Relaxed structures from a DFT study of interstitial H near the interface of Al2O3 on Al0.25Ga0.75N(0001)

They can include metastable forms and reference structures, such as a clean host or a free molecule. Learned potentials proposed many of the starting structures, and made any amorphous part.

A periodic cell (Al71Ga56H5N75O79, charge +1), relaxed in r2SCAN:
286
Lattice="11.4785 0 0 -0.4415 11.47 0 -0.3357 -0.4538 23.5157" pbc="T T T"
N 3.494 0.881 0.029
N 5.587 3.172 0.027
N 0.801 10.08 0.049
N 8.722 2.392 0.139
N 2.532 3.992 0.134
N 10.943 4.796 0.093
N 7.844 5.491 0.065
N 0.363 1.679 0.214
N 4.718 6.289 0.189
N 6.925 8.587 0.183
N 3.955 9.32 0.244
N 6.546 0.153 0.301
N 1.739 7.082 0.263
N 10.041 7.84 0.325
N 9.114 10.914 0.32
Al 5.196 1.452 0.697
Ga 2.191 2.173 0.717
Ga 10.466 3.014 0.718
Ga 7.355 3.716 0.675
Ga 4.342 4.465 0.736
Ga 2.566 10.6 0.73
Ga 1.208 5.263 0.768
Ga 9.569 5.998 0.8
Ga 6.543 6.76 0.771
Al 3.492 7.566 0.831
Ga 0.354 8.346 0.842
Al 5.67 9.829 0.85
Ga 10.954 11.319 0.779
Al 8.289 0.714 0.869
Ga 8.667 9.086 0.894
N 5.202 1.387 2.642
N 10.497 2.98 2.679
N 7.399 3.723 2.683
N 4.343 4.495 2.699
N 1.222 5.322 2.728
N 6.529 6.796 2.732
N 3.4 7.547 2.725
N 5.663 9.887 2.741
N 2.552 10.636 2.693
N 10.943 11.347 2.728
N 8.25 0.677 2.754
N 2.159 2.164 2.771
N 9.612 6.01 2.76
N 0.392 8.306 2.788
N 8.725 9.084 2.814
Al 3.503 0.871 3.245
Ga 2.569 4.057 3.249
Al 6.519 0.173 3.332
Ga 0.29 1.674 3.268
Ga 8.725 2.472 3.35
Ga 5.646 3.188 3.306
Ga 4.765 6.287 3.345
Ga 3.877 9.345 3.338
Ga 10.945 4.747 3.372
Ga 7.834 5.499 3.353
Al 1.68 7.052 3.367
Ga 10.068 7.801 3.378
Ga 6.955 8.573 3.401
Ga 0.809 10.106 3.387
Ga 9.159 10.877 3.39
N 6.529 0.172 5.237
N 3.458 0.848 5.181
N 2.562 4.015 5.238
N 0.306 1.712 5.273
Ga 2.14 2.184 5.256
N 8.794 2.469 5.313
N 5.647 3.206 5.271
N 10.934 4.694 5.337
N 7.815 5.537 5.31
N 4.8 6.306 5.307
N 1.666 7.028 5.269
N 10.038 7.831 5.332
N 3.842 9.377 5.294
N 0.83 10.126 5.338
N 9.184 10.836 5.347
N 6.993 8.557 5.355
Ga 8.292 0.673 5.929
Ga 5.199 1.426 5.902
Ga 7.422 3.728 5.917
Ga 4.337 4.503 5.892
Ga 9.608 6.02 5.922
Al 6.536 6.801 5.909
Ga 3.432 7.571 5.915
Ga 0.347 8.32 5.937
Al 8.738 9.079 5.931
Ga 5.637 9.859 5.914
Al 2.554 10.612 5.921
Ga -0.082 -0.094 5.973
Al 10.509 2.956 5.957
Ga 1.217 5.255 5.952
H 1.804 2.18 7.18
N 5.147 1.441 7.85
N 4.261 4.487 7.831
N 6.534 6.8 7.797
N 8.753 9.088 7.827
N 2.564 10.608 7.823
N -0.061 -0.048 7.933
N 8.282 0.7 7.888
N 10.5 2.889 7.872
N 7.433 3.693 7.871
N 1.253 5.218 7.926
N 9.621 6.001 7.865
N 3.431 7.617 7.867
N 0.347 8.315 7.886
N 5.582 9.871 7.862
N 2.02 2.226 8.171
Ga 4.762 6.298 8.42
Ga 6.961 8.611 8.446
Ga 6.5 0.185 8.509
Al 8.738 2.443 8.475
Ga 5.625 3.231 8.451
Al 2.581 4.018 8.542
Ga 10.905 4.712 8.524
Ga 7.84 5.518 8.475
Ga 1.677 7.055 8.514
Ga 10.057 7.785 8.514
Al 3.856 9.37 8.476
Ga 9.183 10.868 8.51
Ga 3.422 0.883 8.56
Ga 0.804 10.089 8.553
Al 0.246 1.658 8.665
N 4.766 6.274 10.337
N 8.774 2.461 10.358
N 5.599 3.267 10.384
N 2.655 3.986 10.431
N 7.811 5.531 10.422
N 6.933 8.693 10.378
N 3.849 9.411 10.371
N 6.454 0.202 10.468
N 3.366 0.885 10.512
N 10.875 4.688 10.492
N 1.69 7.027 10.484
N 10.059 7.753 10.459
N 0.845 10.044 10.515
N 9.209 10.875 10.454
N 0.278 1.669 10.57
Ga 7.402 3.712 10.931
Ga 1.229 5.205 10.919
Al 4.389 4.563 11.011
Ga 6.502 6.861 10.968
Ga 3.493 7.593 10.985
Ga 8.741 9.098 11.013
Al 5.591 9.902 10.999
Ga 8.274 0.676 11.078
Ga 5.126 1.512 11.056
Ga 2.078 2.227 11.108
Al 10.44 2.934 11.092
Al 2.549 10.589 11.136
Ga -0.075 -0.203 11.226
Ga 9.536 6.006 11.188
Ga 0.335 8.251 11.159
H 8.302 0.672 12.611
O 1.165 4.995 12.74
O 6.6 7.339 12.732
O 5.333 9.901 12.737
O 7.337 3.363 12.761
O 4.754 4.768 12.762
O 3.872 7.471 12.786
O 9.069 8.951 12.832
O 4.731 2.03 12.864
O 10.396 2.987 12.904
O 2.587 10.774 12.926
O 1.868 2.431 13.014
O 9.005 6.099 13.018
O -0.248 10.714 13.013
O 0.235 7.87 13.056
Al 5.694 3.391 13.644
Al 8.157 7.638 13.569
Al 0.506 3.576 13.698
Al 5.324 8.285 13.708
Al 8.75 2.85 13.778
Al 3.99 6.028 13.818
Al 0.84 6.377 13.806
Al 4.168 10.729 13.846
Al 3.317 2.172 14.01
Al 10.572 9.178 13.97
Al 1.143 11.149 14.207
O 8.691 1.271 14.632
O -0.359 5.341 14.611
O 2.409 6.17 14.672
O 5.549 0.398 14.824
Al 9.338 5.697 14.81
O 6.969 8.556 14.764
O 4.149 3.55 14.852
O 5.107 6.77 14.927
O 4.245 9.298 14.876
O 3.101 0.688 15.008
O 9.612 7.594 14.994
O 0.443 0.798 15.075
O 6.698 2.91 15.094
O 9.034 3.947 15.08
O 0.753 9.64 15.134
O 9.476 10.187 15.133
Al 10.169 0.44 15.273
Al 7.048 1.08 15.449
O 0.871 3.353 15.424
O 7.529 5.848 15.529
Al 8.001 9.543 15.858
Al 6.514 7.229 16.021
Al 7.502 4.137 16.198
Al -0.113 4.74 16.35
Al 4.515 0.754 16.363
Al 2.357 6.352 16.441
O 7.266 11.01 16.426
Al 0.555 1.927 16.567
Al 4.351 3.868 16.596
Al 4.034 9.027 16.567
O 10.311 1.28 16.795
O 9.75 5.69 16.832
O 2.519 8.1 16.753
Al 0.995 9.113 16.786
O 0.738 6.146 16.892
Al 9.653 7.472 16.917
O 6.149 1.344 17.048
O 7.991 8.165 16.99
O 3.813 2.27 17.13
O 5.931 4.427 17.236
O 5.313 7.943 17.231
O 3.269 5.116 17.307
O 10.811 8.777 17.309
O 3.954 10.661 17.305
O -0.209 3.411 17.566
O 8.486 3.703 17.684
Al 7.158 0.296 17.947
O 1.515 1.329 18.008
Al 9.607 2.385 17.964
O 1.576 9.81 18.372
Al 9.078 5.249 18.568
O 8.483 1.11 18.666
Al 3.256 2.229 18.805
O 9.73 7.115 18.877
Al 5.07 7.577 18.951
Al 10.275 9.204 18.982
Al 1.52 -0.085 19.109
Al 5.889 4.543 19.057
O 5.899 10.705 19.097
O 2.103 3.589 19.222
Al 2.923 5.217 19.249
O 8.681 10.019 19.211
Al 4.085 10.571 19.218
O -0.631 10.918 19.188
Al 0.279 3.352 19.344
O 4.646 5.916 19.325
O 3.749 8.73 19.276
O 1.689 6.56 19.365
O 3.399 0.527 19.481
O 10.556 2.056 19.492
O 4.782 3.187 19.527
O 10.639 4.834 19.524
Al 1.951 8.364 19.525
Al 9.846 0.386 19.565
O 7.524 5.128 19.578
Al -0.175 6.574 19.697
Al 7.106 9.597 19.717
O 6.505 8 19.803
O 0.125 8.431 19.956
O 1.58 -0.345 21.028
O 6.703 1.971 21.209
O 0.543 3.508 21.23
O 3.034 5.033 21.184
O 3.985 10.532 21.2
O 9.292 0.519 21.293
O 2.05 8.583 21.347
O 3.402 2.198 21.441
Al 5.222 2.841 21.398
O 5.792 4.664 21.418
Al 3.182 0.374 21.54
O 8.921 3.757 21.465
Al 7.585 5.04 21.506
O 10.827 6.291 21.464
O 7.224 9.671 21.492
O 8.019 6.834 21.607
O 4.827 7.553 21.592
O 10.014 9.189 21.615
Al 0.47 9.507 21.613
Al 10.582 4.463 21.678
Al 6.626 7.984 21.747
Al 8.324 2.026 21.751
Al 2.235 3.546 21.752
Al 4.47 5.808 21.831
Al 3.676 8.916 21.891
Al 9.628 7.453 22.011
Al 8.739 10.385 22.015
H 0.04 1.208 22.706
H 6.247 -0.328 22.791
H 1.369 6.664 22.758

A periodic cell (Al71Ga56H5N75O79, charge -1), relaxed in r2SCAN:
286
Lattice="11.4785 0 0 -0.4415 11.47 0 -0.3357 -0.4538 23.5157" pbc="T T T"
N 3.488 0.881 0.001
N 5.576 3.177 0.016
N 8.722 2.394 0.144
N 2.523 4.001 0.11
N 10.939 4.793 0.106
N 7.838 5.498 0.056
N 0.79 10.091 0.05
N 0.349 1.681 0.187
N 4.708 6.29 0.193
N 6.915 8.593 0.186
N 3.949 9.323 0.248
N 6.535 0.16 0.306
N 1.732 7.088 0.264
N 10.034 7.845 0.323
N 9.109 10.921 0.332
Al 5.173 1.454 0.717
Ga 2.175 2.177 0.716
Ga 7.351 3.72 0.681
Ga 2.558 10.614 0.746
Ga 10.474 3.003 0.756
Ga 4.318 4.463 0.758
Ga 1.211 5.261 0.791
Ga 9.564 6 0.812
Ga 6.532 6.762 0.787
Al 3.484 7.569 0.849
Ga 10.953 11.343 0.816
Al 8.276 0.719 0.889
Ga 0.349 8.354 0.852
Ga 8.661 9.092 0.908
Al 5.66 9.838 0.868
N 5.167 1.391 2.646
N 2.153 2.166 2.676
N 10.519 2.966 2.706
N 7.409 3.729 2.663
N 4.313 4.485 2.703
N 1.219 5.318 2.729
N 6.511 6.797 2.738
N 3.392 7.549 2.732
N 2.54 10.645 2.688
N 8.229 0.684 2.764
N 9.603 6.016 2.76
N 0.383 8.308 2.788
N 8.715 9.093 2.821
N 5.652 9.896 2.751
N 10.944 11.377 2.755
Al 3.436 0.908 3.307
Ga 5.646 3.192 3.3
Ga 2.533 3.986 3.314
Al 6.485 0.193 3.364
Ga 0.382 1.704 3.382
Ga 8.736 2.475 3.36
Ga 10.944 4.748 3.38
Ga 7.824 5.501 3.361
Ga 4.741 6.264 3.376
Al 1.673 7.046 3.374
Ga 10.06 7.808 3.387
Ga 6.939 8.58 3.417
Ga 3.86 9.356 3.353
Ga 0.803 10.116 3.399
Ga 9.157 10.897 3.405
N 3.387 0.794 5.171
N 5.714 3.23 5.222
N 2.483 4.043 5.225
N 6.493 0.2 5.261
N 0.359 1.735 5.334
N 8.805 2.471 5.316
N 10.908 4.711 5.34
N 7.812 5.554 5.312
N 4.785 6.278 5.326
N 1.65 7.051 5.272
N 10.025 7.84 5.337
N 3.837 9.357 5.302
N 0.809 10.116 5.344
N 6.978 8.561 5.365
N 9.169 10.845 5.355
Ga 8.262 0.684 5.928
Ga 5.079 1.5 5.938
Ga 7.433 3.733 5.906
Ga 4.287 4.402 5.916
Ga 1.204 5.269 5.935
Ga 9.597 6.028 5.922
Al 6.512 6.795 5.912
Ga 3.431 7.552 5.917
Ga 0.337 8.329 5.94
Al 8.726 9.09 5.932
Ga 5.62 9.886 5.918
Al 2.545 10.606 5.91
Ga -0.078 -0.06 5.962
Ga 2.234 2.222 5.978
Al 10.53 2.95 5.951
H 3.834 2.663 6.561
N 6.538 6.806 7.804
N 8.753 9.092 7.832
N 2.567 10.607 7.824
N -0.062 -0.06 7.928
N 8.294 0.698 7.894
N 5.198 1.403 7.92
N 10.49 2.901 7.868
N 7.434 3.695 7.87
N 4.276 4.532 7.879
N 1.251 5.222 7.925
N 9.617 6.008 7.869
N 3.429 7.627 7.877
N 0.346 8.312 7.894
N 5.588 9.863 7.875
N 2.013 2.215 8.002
Ga 5.616 3.226 8.44
Ga 4.761 6.311 8.425
Ga 6.963 8.609 8.44
Ga 6.522 0.171 8.525
Ga 3.397 0.93 8.515
Al 8.743 2.446 8.462
Al 2.574 3.959 8.486
Ga 10.91 4.713 8.502
Ga 7.836 5.514 8.465
Ga 1.68 7.046 8.504
Ga 10.057 7.788 8.506
Al 3.855 9.381 8.472
Ga 0.812 10.096 8.534
Ga 9.197 10.878 8.497
Al 0.311 1.679 8.561
N 8.775 2.465 10.352
N 5.605 3.269 10.39
N 2.653 3.982 10.407
N 7.812 5.532 10.422
N 4.77 6.287 10.352
N 6.941 8.69 10.383
N 3.856 9.414 10.378
N 6.478 0.193 10.5
N 3.371 0.883 10.501
N 0.289 1.672 10.52
N 10.876 4.692 10.483
N 1.693 7.026 10.489
N 10.062 7.755 10.459
N 0.852 10.043 10.509
N 9.216 10.875 10.451
Ga 7.403 3.71 10.918
Ga 1.234 5.197 10.893
Ga 5.129 1.507 11.028
Al 4.384 4.564 10.984
Ga 6.506 6.86 10.963
Ga 3.494 7.598 10.98
Ga 8.748 9.102 10.999
Al 5.6 9.899 10.999
Ga 8.292 0.681 11.074
Ga 2.081 2.224 11.054
Al 10.453 2.928 11.051
Ga 0.341 8.255 11.141
Al 2.554 10.598 11.119
Ga -0.062 -0.188 11.188
Ga 9.54 6.003 11.17
H 8.37 0.713 12.608
O 1.156 4.986 12.729
O 6.595 7.329 12.736
O 5.34 9.888 12.742
O 7.341 3.367 12.761
O 4.74 4.762 12.753
O 3.863 7.473 12.791
O 9.063 8.958 12.828
O 4.742 2.019 12.862
O 10.408 2.976 12.882
O 2.592 10.778 12.923
O 1.873 2.416 12.993
O 9.004 6.105 13.011
O -0.247 10.721 12.998
O 0.23 7.876 13.054
Al 5.692 3.389 13.624
Al 8.154 7.641 13.557
Al 8.766 2.845 13.75
Al 0.524 3.546 13.664
Al 5.316 8.275 13.701
Al 3.981 6.021 13.808
Al 0.83 6.371 13.784
Al 4.173 10.72 13.835
Al 10.571 9.191 13.944
Al 3.323 2.167 13.986
Al 1.141 11.158 14.189
O 8.683 1.282 14.64
O -0.369 5.366 14.613
O 2.397 6.166 14.662
O 5.541 0.389 14.825
O 4.136 3.548 14.847
Al 9.329 5.7 14.796
O 6.96 8.552 14.762
O 5.096 6.76 14.927
O 4.24 9.294 14.875
O 3.09 0.701 15.011
O 9.591 7.599 14.994
O 0.433 0.805 15.057
O 6.674 2.91 15.096
O 9.025 3.947 15.059
O 0.753 9.656 15.131
O 9.472 10.189 15.123
Al 10.163 0.442 15.262
Al 7.037 1.086 15.443
O 0.854 3.355 15.403
O 7.52 5.844 15.53
Al 7.999 9.538 15.848
Al 6.505 7.226 16.015
Al 7.495 4.133 16.186
Al -0.121 4.739 16.333
Al 4.501 0.754 16.359
Al 2.347 6.348 16.43
O 7.262 11.005 16.416
Al 0.551 1.925 16.553
Al 4.349 3.866 16.588
Al 4.024 9.025 16.564
O 2.507 8.097 16.741
O 10.309 1.272 16.788
O 9.74 5.691 16.827
Al 0.988 9.119 16.779
O 0.736 6.13 16.903
Al 9.644 7.473 16.909
O 6.143 1.336 17.046
O 7.982 8.166 16.988
O 3.813 2.272 17.139
O 5.928 4.423 17.236
O 5.307 7.943 17.226
O 3.268 5.118 17.295
O 10.806 8.778 17.302
O 3.947 10.659 17.3
O -0.214 3.405 17.549
O 8.484 3.697 17.67
Al 7.157 0.287 17.938
O 1.503 1.317 17.988
Al 9.608 2.381 17.953
O 1.567 9.809 18.366
Al 9.073 5.246 18.558
O 8.481 1.107 18.655
Al 3.276 2.239 18.824
O 9.722 7.127 18.869
Al 5.065 7.58 18.949
Al 10.266 9.198 18.98
Al 1.514 -0.083 19.1
Al 5.887 4.546 19.062
O 5.894 10.704 19.093
O 2.1 3.591 19.203
Al 2.92 5.22 19.243
O 8.671 10.02 19.196
Al 4.078 10.569 19.217
O -0.639 10.915 19.182
Al 0.272 3.364 19.334
O 4.644 5.918 19.305
O 3.738 8.729 19.257
O 1.685 6.563 19.364
O 3.395 0.526 19.466
O 10.554 2.058 19.483
O 4.787 3.189 19.53
O 10.639 4.845 19.487
Al 1.942 8.367 19.527
Al 9.841 0.386 19.563
O 7.526 5.129 19.571
Al -0.185 6.573 19.692
Al 7.102 9.601 19.723
O 6.495 8.007 19.803
O 0.118 8.428 19.953
O 1.575 -0.344 21.013
O 6.709 1.988 21.205
O 0.537 3.528 21.211
O 3.037 5.035 21.168
O 3.977 10.527 21.184
O 9.285 0.519 21.287
O 2.045 8.591 21.344
O 3.391 2.202 21.414
Al 5.223 2.846 21.428
O 5.787 4.676 21.408
Al 3.174 0.374 21.549
O 8.924 3.762 21.462
Al 7.583 5.047 21.517
O 10.808 6.285 21.454
O 7.225 9.675 21.494
O 8.011 6.843 21.599
O 4.817 7.556 21.585
O 10.006 9.194 21.606
Al 0.464 9.517 21.626
Al 10.581 4.461 21.715
Al 8.325 2.032 21.768
Al 2.229 3.554 21.751
Al 4.461 5.81 21.847
Al 6.617 7.99 21.761
Al 3.667 8.919 21.906
Al 9.62 7.457 22.015
Al 8.737 10.392 22.033
H 0 1.2 22.681
H 6.236 -0.318 22.797
H 1.366 6.665 22.76

A periodic cell (Al71Ga56H5N75O79, charge -1), relaxed in r2SCAN:
286
Lattice="11.4785 0 0 -0.4415 11.47 0 -0.3357 -0.4538 23.5157" pbc="T T T"
N 3.497 0.885 -0.002
N 5.577 3.185 0.018
N 0.801 10.085 0.044
N 8.718 2.397 0.139
N 2.531 4 0.113
N 10.951 4.8 0.107
N 7.843 5.497 0.06
N 0.354 1.683 0.176
N 4.711 6.291 0.207
N 6.92 8.594 0.184
N 3.951 9.325 0.248
N 6.542 0.158 0.302
N 1.741 7.075 0.27
N 10.036 7.845 0.316
N 9.113 10.92 0.318
Al 5.186 1.459 0.708
Ga 2.181 2.178 0.713
Ga 10.471 3.009 0.738
Ga 7.349 3.721 0.688
Ga 2.566 10.62 0.749
Ga 4.319 4.463 0.774
Ga 1.223 5.249 0.813
Ga 9.57 6.002 0.812
Ga 6.539 6.765 0.789
Ga 0.355 8.342 0.839
Ga 10.957 11.338 0.795
Al 8.287 0.717 0.881
Al 3.486 7.576 0.856
Ga 8.667 9.095 0.906
Al 5.663 9.836 0.868
N 5.196 1.4 2.634
N 2.154 2.163 2.672
N 10.504 2.979 2.677
N 7.395 3.731 2.679
N 4.308 4.488 2.729
N 6.517 6.802 2.74
N 3.393 7.564 2.739
N 2.549 10.668 2.694
N 10.951 11.367 2.726
N 8.249 0.682 2.755
N 1.241 5.291 2.759
N 9.606 6.013 2.76
N 0.389 8.282 2.767
N 8.722 9.095 2.818
N 5.653 9.895 2.751
Al 6.51 0.186 3.341
Al 3.467 0.934 3.3
Ga 0.358 1.703 3.33
Ga 5.637 3.194 3.32
Ga 8.734 2.477 3.353
Ga 2.543 3.952 3.368
Ga 10.946 4.743 3.381
Ga 7.827 5.504 3.362
Ga 4.743 6.284 3.364
Al 1.68 7.034 3.379
Ga 10.066 7.806 3.384
Ga 6.947 8.586 3.416
Ga 3.852 9.379 3.379
Ga 0.806 10.096 3.37
Ga 9.18 10.896 3.414
N 6.549 0.178 5.24
N 3.51 0.917 5.164
N 0.256 1.768 5.246
N 8.769 2.486 5.311
N 5.653 3.231 5.276
N 2.534 3.927 5.316
N 10.918 4.717 5.34
N 7.805 5.55 5.314
N 4.784 6.318 5.319
N 1.666 7.006 5.276
N 10.019 7.83 5.333
N 3.801 9.423 5.325
N 0.806 10.037 5.278
N 6.982 8.57 5.364
N 9.206 10.845 5.359
Ga 8.312 0.673 5.925
Ga 5.201 1.435 5.883
Al 10.493 2.966 5.933
Ga 7.411 3.74 5.918
Ga 4.299 4.495 5.891
Ga 9.6 6.028 5.921
Al 6.522 6.812 5.911
Ga 3.417 7.606 5.918
Ga 0.343 8.299 5.923
Al 8.741 9.101 5.932
Ga 5.607 9.879 5.916
Ga 0.02 -0.057 5.984
Ga 2.077 2.055 5.976
Ga 1.232 5.222 5.95
Al 2.45 10.741 5.966
H 1.717 0.435 6.571
N 5.157 1.445 7.848
N 4.277 4.499 7.839
N 6.537 6.806 7.801
N 8.753 9.094 7.833
N 8.282 0.708 7.891
N 10.5 2.904 7.856
N 7.441 3.7 7.876
N 1.253 5.233 7.936
N 9.62 6.012 7.868
N 3.439 7.616 7.879
N 0.35 8.319 7.884
N 5.594 9.871 7.872
N 2.602 10.575 7.889
N -0.092 -0.059 7.969
N 2.065 2.271 7.996
Ga 5.627 3.231 8.436
Ga 4.763 6.296 8.412
Ga 6.968 8.617 8.438
Ga 6.498 0.194 8.496
Ga 3.384 0.92 8.515
Al 8.753 2.447 8.461
Al 2.58 3.987 8.496
Ga 10.913 4.717 8.5
Ga 7.843 5.523 8.466
Ga 1.68 7.059 8.503
Ga 10.063 7.796 8.503
Al 3.874 9.363 8.489
Ga 0.814 10.105 8.539
Ga 9.183 10.883 8.511
Al 0.338 1.688 8.55
N 4.775 6.279 10.339
N 8.781 2.468 10.351
N 5.609 3.27 10.382
N 2.664 3.997 10.415
N 7.817 5.536 10.421
N 6.944 8.694 10.38
N 3.868 9.405 10.393
N 6.462 0.204 10.469
N 3.375 0.89 10.5
N 0.304 1.685 10.511
N 10.88 4.697 10.482
N 1.696 7.033 10.489
N 10.066 7.76 10.459
N 0.853 10.045 10.518
N 9.205 10.884 10.47
Ga 7.41 3.715 10.915
Ga 1.237 5.205 10.893
Ga 5.128 1.513 11.03
Al 10.462 2.931 11.047
Al 4.393 4.566 10.991
Ga 6.509 6.864 10.957
Ga 3.5 7.592 10.98
Ga 8.75 9.105 11.004
Al 5.605 9.905 10.995
Ga 8.277 0.688 11.069
Ga 2.091 2.235 11.055
Ga 0.344 8.261 11.144
Al 2.56 10.597 11.114
Ga -0.06 -0.181 11.183
Ga 9.546 6.009 11.169
H 8.293 0.722 12.605
O 1.159 4.991 12.728
O 6.603 7.331 12.731
O 5.357 9.897 12.74
O 7.348 3.376 12.757
O 4.753 4.766 12.754
O 3.876 7.47 12.789
O 9.07 8.959 12.831
O 4.749 2.026 12.86
O 10.414 2.975 12.879
O 2.602 10.783 12.92
O 1.881 2.424 12.993
O 9.012 6.105 13.011
O -0.243 10.73 12.999
O 0.236 7.88 13.057
Al 5.702 3.393 13.625
Al 8.162 7.641 13.556
Al 8.771 2.848 13.747
Al 0.528 3.552 13.665
Al 5.327 8.278 13.697
Al 3.99 6.023 13.81
Al 0.836 6.375 13.786
Al 4.183 10.722 13.83
Al 10.579 9.196 13.943
Al 3.33 2.172 13.986
Al 1.15 11.162 14.186
O 8.694 1.281 14.633
O -0.362 5.366 14.612
O 2.405 6.168 14.661
O 5.548 0.393 14.821
O 4.146 3.552 14.845
Al 9.337 5.701 14.796
O 6.969 8.553 14.76
O 5.105 6.763 14.926
O 4.248 9.296 14.869
O 3.098 0.707 15.009
O 9.598 7.599 14.995
O 0.444 0.808 15.057
O 6.686 2.91 15.092
O 9.033 3.948 15.059
O 0.762 9.66 15.129
O 9.482 10.191 15.124
Al 10.174 0.444 15.258
Al 7.047 1.085 15.438
O 0.863 3.358 15.403
O 7.527 5.845 15.528
Al 8.008 9.539 15.845
Al 6.513 7.228 16.013
Al 7.503 4.133 16.185
Al -0.114 4.741 16.333
Al 4.51 0.757 16.356
Al 2.354 6.35 16.429
O 7.269 11.006 16.412
Al 0.56 1.929 16.552
Al 4.356 3.869 16.588
Al 4.032 9.028 16.559
O 2.515 8.1 16.738
O 10.316 1.275 16.785
O 9.747 5.692 16.827
Al 0.995 9.122 16.777
O 0.742 6.135 16.899
Al 9.651 7.475 16.909
O 6.152 1.338 17.041
O 7.989 8.168 16.987
O 3.821 2.274 17.137
O 5.936 4.423 17.233
O 5.315 7.947 17.222
O 3.273 5.119 17.292
O 10.813 8.779 17.3
O 3.954 10.661 17.296
O -0.207 3.407 17.549
O 8.491 3.699 17.669
Al 7.164 0.289 17.934
O 1.511 1.321 17.989
Al 9.615 2.383 17.951
O 1.575 9.812 18.363
O 8.488 1.109 18.65
Al 9.08 5.248 18.558
Al 3.279 2.241 18.821
O 9.728 7.129 18.868
Al 5.07 7.581 18.943
Al 10.273 9.2 18.98
Al 1.52 -0.082 19.1
Al 5.893 4.549 19.058
O 5.901 10.705 19.088
O 2.105 3.594 19.203
Al 2.929 5.221 19.244
O 8.676 10.021 19.194
Al 4.084 10.57 19.214
O -0.633 10.918 19.18
Al 0.278 3.366 19.334
O 4.65 5.919 19.299
O 3.746 8.73 19.253
O 1.693 6.563 19.361
O 3.404 0.528 19.465
O 10.561 2.06 19.481
O 4.789 3.195 19.528
O 10.646 4.847 19.486
Al 1.951 8.367 19.523
Al 9.846 0.388 19.56
O 7.531 5.127 19.571
Al -0.177 6.575 19.689
Al 7.107 9.598 19.717
O 6.499 8.005 19.8
O 0.127 8.429 19.948
O 1.583 -0.345 21.011
O 6.709 1.996 21.201
O 0.544 3.531 21.212
O 3.044 5.038 21.171
O 3.984 10.526 21.182
O 9.285 0.522 21.282
O 2.053 8.589 21.339
O 3.396 2.205 21.413
Al 5.223 2.854 21.425
O 5.79 4.682 21.411
Al 3.182 0.376 21.547
O 8.932 3.766 21.464
Al 7.588 5.047 21.518
O 10.815 6.289 21.451
O 7.228 9.674 21.487
O 8.014 6.842 21.597
O 4.82 7.554 21.588
O 10.011 9.194 21.598
Al 0.474 9.515 21.622
Al 10.59 4.466 21.717
Al 8.325 2.035 21.763
Al 2.235 3.557 21.755
Al 6.621 7.99 21.759
Al 4.464 5.811 21.86
Al 3.672 8.92 21.906
Al 9.623 7.458 22.009
Al 8.74 10.392 22.022
H 0.012 1.207 22.67
H 6.245 -0.328 22.793
H 1.381 6.634 22.765
